Relaxed structures from a DFT study of the reaction C(CH3)3* → H* + CH2C(CH3)2(g) (β-hydride elimination; the group's β H atom goes to a surface Si atom that is two bonds from its site) at the two atoms of one dimer (Si-C(CH3)3 and Si-H) on otherwise clean Si(001)-2×1

They can include metastable forms and reference structures, such as a clean host or a free molecule. Learned potentials proposed many of the starting structures, and made any amorphous part.

A slab (C4H42Si112), relaxed in r2SCAN+rVV10 with the first 64 atoms held:
158
Lattice="15.3748 0 0 0 15.3748 0 0 0 25" pbc="T T F"
H 1.922 0.789 6
H 5.766 0.789 6
H 9.609 0.789 6
H 13.453 0.789 6
H 1.922 3.055 6
H 5.766 3.055 6
H 9.609 3.055 6
H 13.453 3.055 6
H 1.922 4.633 6
H 5.766 4.633 6
H 9.609 4.633 6
H 13.453 4.633 6
H 1.922 6.899 6
H 5.766 6.899 6
H 9.609 6.899 6
H 13.453 6.899 6
H 1.922 8.476 6
H 5.766 8.476 6
H 9.609 8.476 6
H 13.453 8.476 6
H 1.922 10.742 6
H 5.766 10.742 6
H 9.609 10.742 6
H 13.453 10.742 6
H 1.922 12.32 6
H 5.766 12.32 6
H 9.609 12.32 6
H 13.453 12.32 6
H 1.922 14.586 6
H 5.766 14.586 6
H 9.609 14.586 6
H 13.453 14.586 6
Si 1.922 1.922 6.968
Si 5.766 1.922 6.968
Si 9.609 1.922 6.968
Si 13.453 1.922 6.968
Si 1.922 5.766 6.968
Si 5.766 5.766 6.968
Si 9.609 5.766 6.968
Si 13.453 5.766 6.968
Si 1.922 9.609 6.968
Si 5.766 9.609 6.968
Si 9.609 9.609 6.968
Si 13.453 9.609 6.968
Si 1.922 13.453 6.968
Si 5.766 13.453 6.968
Si 9.609 13.453 6.968
Si 13.453 13.453 6.968
Si 0 1.922 8.327
Si 3.844 1.922 8.327
Si 7.687 1.922 8.327
Si 11.531 1.922 8.327
Si 0 5.766 8.327
Si 3.844 5.766 8.327
Si 7.687 5.766 8.327
Si 11.531 5.766 8.327
Si 0 9.609 8.327
Si 3.844 9.609 8.327
Si 7.687 9.609 8.327
Si 11.531 9.609 8.327
Si 0 13.453 8.327
Si 3.844 13.453 8.327
Si 7.687 13.453 8.327
Si 11.531 13.453 8.327
Si 3.904 0 9.677
Si 7.67 0 9.681
Si 11.601 0 9.674
Si 15.359 0 9.686
Si 3.868 3.845 9.689
Si 7.631 3.846 9.691
Si 11.539 3.844 9.687
Si 15.315 3.841 9.678
Si 3.908 7.687 9.685
Si 7.66 7.687 9.681
Si 11.587 7.687 9.679
Si 15.359 7.687 9.685
Si 3.868 11.529 9.689
Si 7.631 11.529 9.691
Si 11.54 11.531 9.687
Si 15.315 11.533 9.677
Si 1.953 0 10.941
Si 9.646 0.001 10.921
Si 1.894 3.843 10.937
Si 1.953 7.687 10.943
Si 9.628 7.687 10.93
Si 1.894 11.531 10.937
Si 9.581 3.857 10.967
Si 9.582 11.517 10.967
Si 5.787 0 11.131
Si 13.481 0 11.141
Si 13.425 3.833 11.126
Si 13.475 7.688 11.132
Si 13.426 11.543 11.125
Si 5.744 3.855 11.155
Si 5.789 7.687 11.151
Si 5.744 11.52 11.155
Si 1.919 1.923 12.266
Si 9.618 1.91 12.26
Si 1.919 5.762 12.268
Si 9.57 5.789 12.279
Si 1.92 9.612 12.268
Si 9.573 9.585 12.279
Si 1.92 13.452 12.266
Si 9.622 13.464 12.258
Si 5.754 1.917 12.541
Si 13.449 1.921 12.549
Si 13.461 5.753 12.522
Si 13.462 9.623 12.521
Si 5.755 13.459 12.542
Si 13.449 13.454 12.55
Si 5.781 5.775 12.577
Si 5.781 9.6 12.577
Si 3.732 1.814 13.805
Si 11.424 1.794 13.808
Si 0.102 2.03 13.801
Si 7.788 1.994 13.776
Si 0.096 5.641 13.792
Si 7.814 5.753 13.842
Si 11.431 5.802 13.753
Si 3.734 5.873 13.806
Si 3.734 9.503 13.806
Si 7.815 9.622 13.84
Si 11.433 9.577 13.755
Si 0.096 9.731 13.791
Si 0.103 13.344 13.8
Si 7.791 13.381 13.773
Si 3.733 13.562 13.805
Si 11.424 13.581 13.809
Si 0.981 0 14.536
Si 8.699 0.001 14.545
Si 2.848 3.844 14.538
Si 10.508 3.805 14.529
Si 0.944 7.687 14.507
Si 2.847 11.532 14.538
Si 10.51 11.571 14.537
Si 10.795 7.689 15.008
Si 8.393 7.689 15.108
Si 8.295 3.829 15.167
Si 3.149 7.688 15.237
Si 8.293 11.546 15.167
Si 3.204 0.001 15.263
Si 10.925 0.001 15.294
Si 0.621 3.84 15.266
Si 0.62 11.533 15.264
H 11.43 7.689 16.36
H 5.891 6.814 16.498
H 5.895 8.584 16.5
C 6.31 7.697 16.99
C 7.838 7.693 16.957
H 7.961 5.527 17.262
H 7.972 9.859 17.263
H 9.457 6.386 17.644
H 9.464 8.992 17.642
C 8.366 6.45 17.678
C 8.373 8.933 17.678
H 5.951 7.697 18.025
H 8.071 6.496 18.733
H 8.08 8.887 18.733

A slab (C4H42Si112), relaxed in r2SCAN+rVV10 with the first 64 atoms held:
158
Lattice="15.3748 0 0 0 15.3748 0 0 0 25" pbc="T T F"
H 1.922 0.789 6
H 5.766 0.789 6
H 9.609 0.789 6
H 13.453 0.789 6
H 1.922 3.055 6
H 5.766 3.055 6
H 9.609 3.055 6
H 13.453 3.055 6
H 1.922 4.633 6
H 5.766 4.633 6
H 9.609 4.633 6
H 13.453 4.633 6
H 1.922 6.899 6
H 5.766 6.899 6
H 9.609 6.899 6
H 13.453 6.899 6
H 1.922 8.476 6
H 5.766 8.476 6
H 9.609 8.476 6
H 13.453 8.476 6
H 1.922 10.742 6
H 5.766 10.742 6
H 9.609 10.742 6
H 13.453 10.742 6
H 1.922 12.32 6
H 5.766 12.32 6
H 9.609 12.32 6
H 13.453 12.32 6
H 1.922 14.586 6
H 5.766 14.586 6
H 9.609 14.586 6
H 13.453 14.586 6
Si 1.922 1.922 6.968
Si 5.766 1.922 6.968
Si 9.609 1.922 6.968
Si 13.453 1.922 6.968
Si 1.922 5.766 6.968
Si 5.766 5.766 6.968
Si 9.609 5.766 6.968
Si 13.453 5.766 6.968
Si 1.922 9.609 6.968
Si 5.766 9.609 6.968
Si 9.609 9.609 6.968
Si 13.453 9.609 6.968
Si 1.922 13.453 6.968
Si 5.766 13.453 6.968
Si 9.609 13.453 6.968
Si 13.453 13.453 6.968
Si 0 1.922 8.327
Si 3.844 1.922 8.327
Si 7.687 1.922 8.327
Si 11.531 1.922 8.327
Si 0 5.766 8.327
Si 3.844 5.766 8.327
Si 7.687 5.766 8.327
Si 11.531 5.766 8.327
Si 0 9.609 8.327
Si 3.844 9.609 8.327
Si 7.687 9.609 8.327
Si 11.531 9.609 8.327
Si 0 13.453 8.327
Si 3.844 13.453 8.327
Si 7.687 13.453 8.327
Si 11.531 13.453 8.327
Si 3.861 0 9.688
Si 7.623 0 9.682
Si 11.545 0 9.687
Si 15.311 0 9.682
Si 3.905 3.842 9.679
Si 7.673 3.842 9.686
Si 11.588 3.844 9.688
Si 15.354 3.843 9.685
Si 3.86 7.687 9.684
Si 7.629 7.687 9.678
Si 11.559 7.687 9.679
Si 15.311 7.687 9.681
Si 3.905 11.533 9.679
Si 7.673 11.532 9.686
Si 11.588 11.53 9.688
Si 15.354 11.532 9.685
Si 1.89 0.001 10.942
Si 9.574 0 10.944
Si 1.951 3.843 10.937
Si 1.89 7.688 10.939
Si 9.59 7.687 10.925
Si 1.951 11.533 10.937
Si 9.634 3.85 10.957
Si 9.634 11.525 10.957
Si 5.739 0 11.146
Si 13.425 0 11.142
Si 5.791 3.836 11.134
Si 13.479 3.847 11.145
Si 5.742 7.687 11.133
Si 13.431 7.687 11.145
Si 5.791 11.538 11.134
Si 13.478 11.528 11.144
Si 1.923 1.924 12.267
Si 9.61 1.92 12.277
Si 1.921 5.764 12.264
Si 9.646 5.782 12.261
Si 1.922 9.613 12.263
Si 9.646 9.593 12.26
Si 1.924 13.452 12.267
Si 9.61 13.455 12.279
Si 13.456 1.921 12.55
Si 5.759 5.76 12.531
Si 5.758 9.614 12.531
Si 13.456 13.453 12.55
Si 5.77 1.922 12.556
Si 13.446 5.765 12.556
Si 13.446 9.61 12.556
Si 5.77 13.453 12.556
Si 0.109 1.816 13.805
Si 7.795 1.803 13.82
Si 3.738 2.03 13.803
Si 11.431 2.023 13.808
Si 3.737 5.655 13.795
Si 11.413 5.718 13.802
Si 7.8 5.814 13.754
Si 0.106 5.87 13.799
Si 0.107 9.502 13.799
Si 7.799 9.56 13.753
Si 3.737 9.72 13.794
Si 11.413 9.658 13.801
Si 3.739 13.344 13.805
Si 11.432 13.351 13.81
Si 0.109 13.556 13.804
Si 7.794 13.571 13.822
Si 2.85 -0.001 14.533
Si 10.544 0 14.548
Si 0.993 3.845 14.541
Si 8.725 3.816 14.527
Si 2.857 7.687 14.525
Si 0.996 11.527 14.538
Si 8.724 11.558 14.528
Si 8.457 7.687 15.042
Si 10.864 7.688 14.981
Si 10.935 3.862 15.232
Si 10.935 11.511 15.232
Si 8.32 0 15.284
Si 3.222 3.845 15.263
Si 0.637 7.686 15.254
Si 3.223 11.528 15.266
Si 0.629 15.373 15.262
H 5.777 8.523 16.148
H 5.813 6.75 16.176
H 11.386 7.69 16.383
C 6.163 7.652 16.689
C 7.69 7.684 16.802
H 7.758 9.856 17.048
H 7.867 5.521 17.068
C 8.127 8.952 17.541
C 8.18 6.447 17.56
H 9.214 9.029 17.619
H 9.268 6.428 17.655
H 5.714 7.659 17.688
H 7.754 6.442 18.569
H 7.718 8.945 18.558

A slab (H34Si112), relaxed in r2SCAN+rVV10 with the first 64 atoms held:
146
Lattice="15.3748 0 0 0 15.3748 0 0 0 25" pbc="T T F"
H 1.922 0.789 6
H 5.766 0.789 6
H 9.609 0.789 6
H 13.453 0.789 6
H 1.922 3.055 6
H 5.766 3.055 6
H 9.609 3.055 6
H 13.453 3.055 6
H 1.922 4.633 6
H 5.766 4.633 6
H 9.609 4.633 6
H 13.453 4.633 6
H 1.922 6.899 6
H 5.766 6.899 6
H 9.609 6.899 6
H 13.453 6.899 6
H 1.922 8.476 6
H 5.766 8.476 6
H 9.609 8.476 6
H 13.453 8.476 6
H 1.922 10.742 6
H 5.766 10.742 6
H 9.609 10.742 6
H 13.453 10.742 6
H 1.922 12.32 6
H 5.766 12.32 6
H 9.609 12.32 6
H 13.453 12.32 6
H 1.922 14.586 6
H 5.766 14.586 6
H 9.609 14.586 6
H 13.453 14.586 6
Si 1.922 1.922 6.968
Si 5.766 1.922 6.968
Si 9.609 1.922 6.968
Si 13.453 1.922 6.968
Si 1.922 5.766 6.968
Si 5.766 5.766 6.968
Si 9.609 5.766 6.968
Si 13.453 5.766 6.968
Si 1.922 9.609 6.968
Si 5.766 9.609 6.968
Si 9.609 9.609 6.968
Si 13.453 9.609 6.968
Si 1.922 13.453 6.968
Si 5.766 13.453 6.968
Si 9.609 13.453 6.968
Si 13.453 13.453 6.968
Si 0 1.922 8.327
Si 3.844 1.922 8.327
Si 7.687 1.922 8.327
Si 11.531 1.922 8.327
Si 0 5.766 8.327
Si 3.844 5.766 8.327
Si 7.687 5.766 8.327
Si 11.531 5.766 8.327
Si 0 9.609 8.327
Si 3.844 9.609 8.327
Si 7.687 9.609 8.327
Si 11.531 9.609 8.327
Si 0 13.453 8.327
Si 3.844 13.453 8.327
Si 7.687 13.453 8.327
Si 11.531 13.453 8.327
Si 3.866 0.001 9.691
Si 7.633 0.001 9.69
Si 11.543 -0.001 9.693
Si 15.31 0.001 9.682
Si 3.901 3.841 9.675
Si 7.672 3.843 9.69
Si 15.355 3.843 9.684
Si 11.584 3.85 9.693
Si 3.86 7.687 9.681
Si 7.637 7.687 9.681
Si 11.564 7.687 9.678
Si 15.316 7.688 9.679
Si 3.895 11.534 9.672
Si 7.667 11.529 9.682
Si 11.586 11.526 9.687
Si 15.353 11.532 9.681
Si 1.891 0.003 10.94
Si 1.951 3.841 10.937
Si 1.894 7.686 10.94
Si 9.6 7.669 10.933
Si 1.947 11.536 10.936
Si 9.58 0.009 10.966
Si 9.627 3.834 10.971
Si 9.624 11.524 10.956
Si 13.426 0.007 11.143
Si 5.782 3.824 11.127
Si 13.482 3.841 11.14
Si 5.746 7.681 11.126
Si 13.437 7.683 11.141
Si 13.481 11.536 11.138
Si 5.78 11.551 11.119
Si 5.747 0.011 11.152
Si 1.926 1.923 12.271
Si 9.606 1.915 12.312
Si 1.924 5.763 12.264
Si 9.665 5.781 12.286
Si 1.923 9.613 12.257
Si 9.676 9.577 12.264
Si 9.616 13.447 12.284
Si 1.923 13.455 12.266
Si 5.744 5.751 12.516
Si 13.452 5.76 12.545
Si 5.717 9.621 12.5
Si 13.468 9.615 12.539
Si 5.763 13.455 12.55
Si 13.457 13.457 12.546
Si 5.791 1.928 12.574
Si 13.444 1.925 12.556
Si 7.741 9.638 13.735
Si 0.104 1.816 13.799
Si 7.826 1.908 13.825
Si 3.747 2.034 13.802
Si 11.437 2.079 13.836
Si 3.738 5.647 13.8
Si 7.767 5.654 13.753
Si 11.444 5.658 13.814
Si 0.107 5.866 13.793
Si 0.115 9.506 13.795
Si 3.726 9.727 13.801
Si 11.454 9.683 13.802
Si 3.736 13.348 13.802
Si 11.434 13.371 13.801
Si 0.108 13.563 13.804
Si 7.785 13.578 13.815
Si 2.859 0.007 14.536
Si 10.565 0.042 14.527
Si 0.992 3.841 14.537
Si 2.865 7.683 14.526
Si 8.615 7.656 14.508
Si 0.996 11.536 14.536
Si 8.762 11.588 14.528
Si 10.957 7.676 14.937
Si 8.538 3.821 15.036
Si 8.341 0.034 15.198
Si 0.642 7.685 15.242
Si 10.967 11.527 15.235
Si 0.635 0.004 15.258
Si 3.217 3.84 15.267
Si 10.959 3.874 15.323
Si 3.221 11.538 15.27
H 7.839 3.901 16.354
H 11.209 7.691 16.408

A slab (H36Si112), relaxed in r2SCAN+rVV10 with the first 64 atoms held:
148
Lattice="15.3748 0 0 0 15.3748 0 0 0 25" pbc="T T F"
H 1.922 0.789 6
H 5.766 0.789 6
H 9.609 0.789 6
H 13.453 0.789 6
H 1.922 3.055 6
H 5.766 3.055 6
H 9.609 3.055 6
H 13.453 3.055 6
H 1.922 4.633 6
H 5.766 4.633 6
H 9.609 4.633 6
H 13.453 4.633 6
H 1.922 6.899 6
H 5.766 6.899 6
H 9.609 6.899 6
H 13.453 6.899 6
H 1.922 8.476 6
H 5.766 8.476 6
H 9.609 8.476 6
H 13.453 8.476 6
H 1.922 10.742 6
H 5.766 10.742 6
H 9.609 10.742 6
H 13.453 10.742 6
H 1.922 12.32 6
H 5.766 12.32 6
H 9.609 12.32 6
H 13.453 12.32 6
H 1.922 14.586 6
H 5.766 14.586 6
H 9.609 14.586 6
H 13.453 14.586 6
Si 1.922 1.922 6.968
Si 5.766 1.922 6.968
Si 9.609 1.922 6.968
Si 13.453 1.922 6.968
Si 1.922 5.766 6.968
Si 5.766 5.766 6.968
Si 9.609 5.766 6.968
Si 13.453 5.766 6.968
Si 1.922 9.609 6.968
Si 5.766 9.609 6.968
Si 9.609 9.609 6.968
Si 13.453 9.609 6.968
Si 1.922 13.453 6.968
Si 5.766 13.453 6.968
Si 9.609 13.453 6.968
Si 13.453 13.453 6.968
Si 0 1.922 8.327
Si 3.844 1.922 8.327
Si 7.687 1.922 8.327
Si 11.531 1.922 8.327
Si 0 5.766 8.327
Si 3.844 5.766 8.327
Si 7.687 5.766 8.327
Si 11.531 5.766 8.327
Si 0 9.609 8.327
Si 3.844 9.609 8.327
Si 7.687 9.609 8.327
Si 11.531 9.609 8.327
Si 0 13.453 8.327
Si 3.844 13.453 8.327
Si 7.687 13.453 8.327
Si 11.531 13.453 8.327
Si 3.865 0 9.687
Si 7.631 0.001 9.687
Si 11.545 -0.001 9.687
Si 3.903 3.842 9.679
Si 7.663 3.844 9.681
Si 11.584 3.846 9.684
Si 15.355 3.844 9.685
Si 3.863 7.687 9.684
Si 7.636 7.685 9.684
Si 11.556 7.687 9.681
Si 15.315 7.689 9.679
Si 3.903 11.533 9.678
Si 7.674 11.533 9.686
Si 11.588 11.53 9.688
Si 15.352 11.531 9.688
Si 15.315 15.373 9.679
Si 1.893 0 10.939
Si 1.951 3.843 10.939
Si 9.625 3.854 10.943
Si 1.893 7.688 10.938
Si 9.595 7.677 10.943
Si 1.95 11.532 10.939
Si 9.584 0.004 10.958
Si 9.635 11.527 10.958
Si 5.743 0.004 11.146
Si 5.785 3.839 11.135
Si 13.474 3.846 11.137
Si 5.745 7.685 11.136
Si 13.433 7.693 11.137
Si 5.789 11.539 11.132
Si 13.475 11.528 11.149
Si 13.428 15.366 11.134
Si 1.926 1.921 12.267
Si 9.577 1.936 12.262
Si 1.923 5.766 12.265
Si 9.61 5.766 12.27
Si 1.922 9.61 12.265
Si 9.641 9.596 12.263
Si 1.924 13.453 12.266
Si 9.607 13.453 12.29
Si 13.466 1.914 12.532
Si 5.763 5.762 12.539
Si 13.457 5.769 12.54
Si 5.752 9.616 12.529
Si 5.775 1.924 12.557
Si 13.443 9.608 12.559
Si 5.765 13.453 12.552
Si 13.45 13.452 12.556
Si 0.109 1.81 13.8
Si 7.811 1.875 13.802
Si 3.742 2.029 13.802
Si 11.426 1.955 13.753
Si 3.739 5.656 13.797
Si 7.8 5.766 13.769
Si 11.419 5.766 13.769
Si 0.106 5.874 13.797
Si 0.105 9.5 13.798
Si 7.79 9.576 13.752
Si 3.737 9.72 13.8
Si 11.406 9.66 13.805
Si 3.738 13.348 13.804
Si 11.428 13.339 13.828
Si 0.109 13.558 13.801
Si 7.785 13.567 13.824
Si 2.856 0.002 14.54
Si 0.989 3.843 14.53
Si 2.859 7.687 14.532
Si 0.992 11.527 14.534
Si 8.716 11.562 14.546
Si 10.492 15.345 14.544
Si 8.379 3.834 14.988
Si 10.784 3.852 14.996
Si 8.434 7.68 14.995
Si 10.839 7.698 14.988
Si 8.278 0.03 15.241
Si 10.928 11.502 15.246
Si 3.212 3.844 15.256
Si 0.635 7.687 15.255
Si 3.217 11.532 15.262
Si 0.629 15.371 15.261
H 11.341 3.829 16.379
H 7.862 3.853 16.388
H 7.877 7.704 16.379
H 11.355 7.677 16.388

A slab (H34Si112), relaxed in r2SCAN+rVV10 with the first 64 atoms held:
146
Lattice="15.3748 0 0 0 15.3748 0 0 0 25" pbc="T T F"
H 1.922 0.789 6
H 5.766 0.789 6
H 9.609 0.789 6
H 13.453 0.789 6
H 1.922 3.055 6
H 5.766 3.055 6
H 9.609 3.055 6
H 13.453 3.055 6
H 1.922 4.633 6
H 5.766 4.633 6
H 9.609 4.633 6
H 13.453 4.633 6
H 1.922 6.899 6
H 5.766 6.899 6
H 9.609 6.899 6
H 13.453 6.899 6
H 1.922 8.476 6
H 5.766 8.476 6
H 9.609 8.476 6
H 13.453 8.476 6
H 1.922 10.742 6
H 5.766 10.742 6
H 9.609 10.742 6
H 13.453 10.742 6
H 1.922 12.32 6
H 5.766 12.32 6
H 9.609 12.32 6
H 13.453 12.32 6
H 1.922 14.586 6
H 5.766 14.586 6
H 9.609 14.586 6
H 13.453 14.586 6
Si 1.922 1.922 6.968
Si 5.766 1.922 6.968
Si 9.609 1.922 6.968
Si 13.453 1.922 6.968
Si 1.922 5.766 6.968
Si 5.766 5.766 6.968
Si 9.609 5.766 6.968
Si 13.453 5.766 6.968
Si 1.922 9.609 6.968
Si 5.766 9.609 6.968
Si 9.609 9.609 6.968
Si 13.453 9.609 6.968
Si 1.922 13.453 6.968
Si 5.766 13.453 6.968
Si 9.609 13.453 6.968
Si 13.453 13.453 6.968
Si 0 1.922 8.327
Si 3.844 1.922 8.327
Si 7.687 1.922 8.327
Si 11.531 1.922 8.327
Si 0 5.766 8.327
Si 3.844 5.766 8.327
Si 7.687 5.766 8.327
Si 11.531 5.766 8.327
Si 0 9.609 8.327
Si 3.844 9.609 8.327
Si 7.687 9.609 8.327
Si 11.531 9.609 8.327
Si 0 13.453 8.327
Si 3.844 13.453 8.327
Si 7.687 13.453 8.327
Si 11.531 13.453 8.327
Si 3.865 -0.001 9.686
Si 7.63 0.001 9.687
Si 11.545 -0.001 9.687
Si 3.904 3.842 9.679
Si 7.668 3.844 9.685
Si 11.584 3.845 9.685
Si 15.357 3.843 9.684
Si 3.861 7.688 9.683
Si 7.634 7.686 9.684
Si 11.551 7.687 9.684
Si 15.314 7.689 9.678
Si 3.903 11.533 9.678
Si 7.673 11.532 9.686
Si 11.588 11.529 9.687
Si 15.354 11.532 9.686
Si 15.316 15.373 9.678
Si 1.893 -0.001 10.939
Si 1.952 3.843 10.939
Si 1.892 7.689 10.939
Si 1.95 11.532 10.939
Si 9.584 0.005 10.956
Si 9.63 3.85 10.952
Si 9.589 7.681 10.951
Si 9.634 11.526 10.956
Si 5.742 0.002 11.145
Si 5.786 3.836 11.136
Si 13.477 3.845 11.134
Si 5.742 7.686 11.134
Si 13.432 7.695 11.135
Si 5.789 11.54 11.132
Si 13.477 11.529 11.145
Si 13.43 15.366 11.132
Si 1.925 1.921 12.265
Si 9.577 1.931 12.274
Si 1.922 5.766 12.264
Si 9.61 5.766 12.279
Si 1.919 9.611 12.266
Si 9.642 9.599 12.273
Si 1.921 13.453 12.267
Si 9.608 13.453 12.281
Si 13.473 1.914 12.528
Si 5.754 5.763 12.534
Si 13.465 5.768 12.534
Si 5.745 9.617 12.528
Si 5.773 1.92 12.557
Si 13.446 9.611 12.557
Si 5.766 13.453 12.553
Si 13.453 13.453 12.553
Si 0.112 1.808 13.802
Si 7.804 1.862 13.806
Si 3.74 2.029 13.8
Si 11.443 1.952 13.762
Si 3.736 5.657 13.798
Si 7.784 5.757 13.768
Si 11.435 5.774 13.768
Si 0.108 5.874 13.798
Si 0.104 9.502 13.8
Si 7.776 9.58 13.761
Si 3.732 9.722 13.802
Si 11.414 9.669 13.806
Si 3.736 13.347 13.803
Si 11.428 13.34 13.816
Si 0.107 13.558 13.803
Si 7.79 13.566 13.816
Si 2.853 0.002 14.538
Si 0.988 3.842 14.532
Si 2.856 7.688 14.532
Si 0.99 11.528 14.538
Si 8.718 11.561 14.543
Si 10.5 15.346 14.544
Si 10.761 3.854 14.938
Si 8.459 7.677 14.937
Si 8.365 3.825 14.986
Si 10.855 7.706 14.987
Si 8.286 0.021 15.245
Si 10.933 11.51 15.243
Si 3.211 3.843 15.257
Si 0.633 7.688 15.257
Si 3.215 11.534 15.265
Si 0.628 15.371 15.266
H 7.857 3.85 16.388
H 11.363 7.682 16.388
